Relaxed crystal structures

URe2Si2 (I4/mmm), relaxed in r2SCAN:
{"group": "I4/mmm", "cell": {"a": 4.141, "c": 9.932}, "sites": [["U", "2a", 0, 0, 0], ["Re", "4d", 0, 0.5, 0.25], ["Si", "4e", 0, 0, 0.3783]]}

ThIr2Be2 (I4/mmm), no spin, relaxed in r2SCAN:
{"group": "I4/mmm", "cell": {"a": 4.144, "c": 9.065}, "sites": [["Th", "2a", 0, 0, 0], ["Ir", "4d", 0, 0.5, 0.25], ["Be", "4e", 0, 0, 0.3609]]}

ThOs2Si2 (I4/mmm), no spin, relaxed in r2SCAN:
{"group": "I4/mmm", "cell": {"a": 4.224, "c": 9.761}, "sites": [["Th", "2a", 0, 0, 0], ["Os", "4d", 0, 0.5, 0.25], ["Si", "4e", 0, 0, 0.3677]]}

UOs2P2 (I4/mmm), relaxed in r2SCAN:
{"group": "I4/mmm", "cell": {"a": 4.067, "c": 9.556}, "sites": [["U", "2a", 0, 0, 0], ["Os", "4d", 0, 0.5, 0.25], ["P", "4e", 0, 0, 0.3781]]}
